Relaxed structures: Fm-3m LiBr(100) on I-42d CuGaSe2(110)

6 cells of LiBr(100) on 2 of CuGaSe2(110), with [011] along [1-10]; the film is strained by +2.8% and −4.4% in the plane and +0.6% along its normal. The learned potential PET-MAD placed the film on the substrate, for up to three pairs of terminations. DFT then relaxed up to 6 Å on each side of the interface, with the rest of the substrate held and the rest of the film rigid, and the same atoms of each slab alone.

The interface (42 Br, 24 Cu, 24 Ga, 42 Li and 48 Se atoms), relaxed in r2SCAN+rVV10:
180
Lattice="4.6083 6.4309 0 -8.9742 6.4309 0 0 0 56" pbc="T T F"
Se -3.401 2.473 7.305
Se -5.584 8.904 7.305
Se -7.938 5.701 7.647
Se -1.146 5.7 7.647
Ga -5.898 6.819 8.225
Ga 0.893 6.819 8.225
Cu -1.494 3.41 8.25
Cu -3.676 9.841 8.25
Cu -6.474 9.459 9.447
Cu 0.317 9.459 9.447
Ga -2.25 6.434 9.644
Ga 4.541 6.435 9.644
Se 0.098 2.423 9.659
Se -4.485 5.522 9.655
Se 2.306 5.522 9.655
Se -2.085 8.853 9.659
Ga -1.067 3.226 11.615
Se -7.863 5.647 11.635
Se -1.071 5.647 11.635
Cu -5.586 6.423 11.6
Cu 1.205 6.423 11.6
Se -5.537 8.832 11.59
Se 1.254 8.832 11.59
Ga -3.25 9.657 11.615
Cu 0 0 13.593
Se 0.021 2.399 13.609
Ga -4.487 3.215 13.593
Ga 2.304 3.215 13.593
Se -4.448 5.639 13.578
Se 2.343 5.639 13.578
Cu -2.183 6.431 13.593
Se -2.161 8.83 13.609
Se -3.356 2.424 15.587
Cu -1.091 3.215 15.571
Se -1.07 5.615 15.556
Ga -5.579 6.431 15.571
Ga 1.213 6.431 15.571
Se -5.539 8.855 15.587
Cu -3.274 9.646 15.571
Se -3.253 12.045 15.556
Ga 0 0 17.549
Se 0.039 2.424 17.534
Cu -4.487 3.215 17.549
Cu 2.304 3.215 17.549
Ga -2.183 6.431 17.549
Se -2.144 8.855 17.534
Se -4.466 5.615 17.564
Se 2.326 5.615 17.564
Ga -1.091 3.215 19.527
Se -7.843 5.639 19.542
Se -1.052 5.639 19.542
Cu -5.579 6.431 19.527
Cu 1.213 6.431 19.527
Se -5.557 8.83 19.512
Se 1.234 8.83 19.512
Ga -3.274 9.646 19.527
Cu 0 0 21.505
Se 0.021 2.399 21.52
Ga -4.487 3.215 21.505
Ga 2.304 3.215 21.505
Se -4.448 5.639 21.49
Se 2.343 5.639 21.49
Cu -2.183 6.431 21.505
Se -2.161 8.83 21.52
Se -3.356 2.424 23.498
Cu -1.091 3.215 23.483
Se -1.07 5.615 23.468
Ga -5.579 6.431 23.483
Ga 1.213 6.431 23.483
Se -5.539 8.855 23.498
Cu -3.274 9.646 23.483
Se -3.253 12.045 23.468
Ga 0.003 0.01 25.448
Se 0.023 2.431 25.44
Cu 2.275 3.231 25.438
Se -2.143 8.847 25.436
Se -4.438 5.593 25.468
Se 2.331 5.622 25.484
Ga -2.157 6.423 25.468
Cu 0.128 9.619 25.5
Se -7.792 5.624 27.394
Se -0.96 5.633 27.439
Se -5.595 8.776 27.376
Se 1.26 8.768 27.446
Ga -3.352 9.641 27.395
Ga -1.068 3.208 27.473
Cu -5.492 6.378 27.472
Cu 1.363 6.35 27.565
Cu 4.253 6.528 28.894
Cu -2.523 6.58 28.881
Ga -4.753 3.528 28.955
Ga 2.218 3.311 29.258
Se -2.233 8.872 29.4
Se -0.004 2.366 29.459
Se 2.27 5.622 29.635
Se -4.561 5.745 29.561
Br -5.651 8.801 31.435
Li -2.726 9.315 32.123
Li 3.099 5.142 32.201
Li -5.136 5.895 32.16
Br -3.179 11.941 32.157
Br -0.089 9.691 32.302
Li 0.753 1.763 32.425
Br -2.463 6.611 32.378
Li -2.083 3.932 32.589
Br 0.464 4.44 32.573
Li 0.2 7.037 32.575
Br 2.824 7.703 32.559
Li -3.156 11.916 34.906
Br -5.126 6.064 34.972
Li -2.467 6.59 35.014
Br -2.836 9.26 35.001
Br 0.938 1.734 35.101
Li 0.544 4.427 35.131
Br 3.204 4.916 35.073
Li 2.839 7.634 35.126
Li -0.165 9.787 35.112
Br -2.148 3.909 35.2
Br 0.174 7.125 35.196
Li -5.433 8.722 35.273
Li 0.892 1.738 37.843
Li -2.099 3.881 37.843
Br 0.549 4.417 37.843
Li 3.197 4.953 37.843
Li -5.09 6.025 37.843
Br -2.442 6.561 37.843
Li 0.205 7.097 37.843
Br 2.853 7.633 37.843
Br -5.434 8.704 37.843
Li -2.786 9.24 37.843
Br -0.138 9.776 37.843
Br -3.13 11.92 37.843
Br 0.892 1.738 40.581
Br -2.099 3.881 40.581
Li 0.549 4.417 40.581
Br 3.197 4.953 40.581
Br -5.09 6.025 40.581
Li -2.442 6.561 40.581
Br 0.205 7.097 40.581
Li 2.853 7.633 40.581
Li -5.434 8.704 40.581
Br -2.786 9.24 40.581
Li -0.138 9.776 40.581
Li -3.13 11.92 40.581
Li 0.892 1.738 43.319
Li -2.099 3.881 43.319
Br 0.549 4.417 43.319
Li 3.197 4.953 43.319
Li -5.09 6.025 43.319
Br -2.442 6.561 43.319
Li 0.205 7.097 43.319
Br 2.853 7.633 43.319
Br -5.434 8.704 43.319
Li -2.786 9.24 43.319
Br -0.138 9.776 43.319
Br -3.13 11.92 43.319
Br 0.896 1.739 46.012
Br -2.096 3.883 46.012
Br 3.2 4.955 46.012
Br -5.087 6.026 46.012
Br 0.208 7.098 46.012
Br -2.783 9.242 46.012
Li 0.563 4.428 46.095
Li -2.429 6.572 46.095
Li 2.867 7.644 46.095
Li -5.42 8.715 46.095
Li -0.125 9.787 46.095
Li -3.116 11.931 46.095
Li 0.894 1.74 48.577
Li -2.098 3.884 48.577
Li 3.198 4.956 48.577
Li -5.089 6.028 48.577
Li 0.206 7.1 48.577
Li -2.785 9.243 48.577
Br 0.549 4.416 48.816
Br -2.443 6.56 48.816
Br 2.853 7.631 48.816
Br -5.434 8.703 48.816
Br -0.138 9.775 48.816
Br -3.13 11.919 48.816

The strained slab of Fm-3m LiBr(100) alone (42 Br and 42 Li atoms), relaxed in r2SCAN+rVV10:
84
Lattice="4.6083 6.4309 0 -8.9742 6.4309 0 0 0 30.24" pbc="T T F"
Br 0.585 4.399 6.879
Br -2.412 6.545 6.884
Br 2.886 7.615 6.879
Br -5.402 8.684 6.897
Br -0.103 9.762 6.89
Br -3.094 11.904 6.887
Li 0.925 1.727 7.131
Li -2.066 3.873 7.128
Li 3.233 4.936 7.135
Li -5.059 6.014 7.135
Li 0.236 7.091 7.13
Li -2.754 9.229 7.139
Li 0.583 4.403 9.584
Li -2.409 6.548 9.59
Li 2.886 7.62 9.588
Li -5.402 8.692 9.61
Li -0.102 9.761 9.598
Li -3.095 11.907 9.594
Br 0.924 1.721 9.695
Br -2.065 3.864 9.691
Br 3.229 4.937 9.695
Br -5.056 6.007 9.694
Br 0.239 7.078 9.692
Br -2.752 9.223 9.699
Li 0.924 1.719 12.388
Li -2.067 3.863 12.388
Br 0.581 4.399 12.388
Li 3.229 4.935 12.388
Li -5.058 6.007 12.388
Br -2.41 6.543 12.388
Li 0.237 7.078 12.388
Br 2.885 7.614 12.388
Br -5.402 8.686 12.388
Li -2.754 9.222 12.388
Br -0.106 9.758 12.388
Br -3.098 11.902 12.388
Br 0.924 1.719 15.126
Br -2.067 3.863 15.126
Li 0.581 4.399 15.126
Br 3.229 4.935 15.126
Br -5.058 6.007 15.126
Li -2.41 6.543 15.126
Br 0.237 7.078 15.126
Li 2.885 7.614 15.126
Li -5.402 8.686 15.126
Br -2.754 9.222 15.126
Li -0.106 9.758 15.126
Li -3.098 11.902 15.126
Li 0.924 1.719 17.863
Li -2.067 3.863 17.863
Br 0.581 4.399 17.863
Li 3.229 4.935 17.863
Li -5.058 6.007 17.863
Br -2.41 6.543 17.863
Li 0.237 7.078 17.863
Br 2.885 7.614 17.863
Br -5.402 8.686 17.863
Li -2.754 9.222 17.863
Br -0.106 9.758 17.863
Br -3.098 11.902 17.863
Br 0.928 1.721 20.556
Br -2.064 3.865 20.556
Li 0.595 4.41 20.639
Br 3.232 4.936 20.556
Br -5.055 6.008 20.556
Li -2.397 6.554 20.639
Br 0.24 7.08 20.556
Li 2.899 7.625 20.639
Li -5.388 8.697 20.639
Br -2.751 9.224 20.556
Li -0.093 9.769 20.639
Li -3.084 11.912 20.639
Li 0.926 1.722 23.122
Li -2.066 3.866 23.122
Li 3.23 4.938 23.122
Li -5.057 6.01 23.122
Li 0.238 7.081 23.122
Li -2.753 9.225 23.122
Br 0.581 4.398 23.361
Br -2.411 6.541 23.361
Br 2.885 7.613 23.361
Br -5.402 8.685 23.361
Br -0.106 9.757 23.361
Br -3.098 11.9 23.361
